Relaxed crystal structures

ScMn6Ga2Ge4 (P6/mmm), relaxed in PBE:
{"group": "P6/mmm", "cell": {"a": 5.102, "c": 8.183}, "sites": [["Sc", "1a", 0, 0, 0], ["Mn", "6i", 0.5, 0, 0.2531], ["Ga", "2c", "1/3", "2/3", 0], ["Ge", "2d", "1/3", "2/3", 0.5], ["Ge", "2e", 0, 0, 0.3356]]}
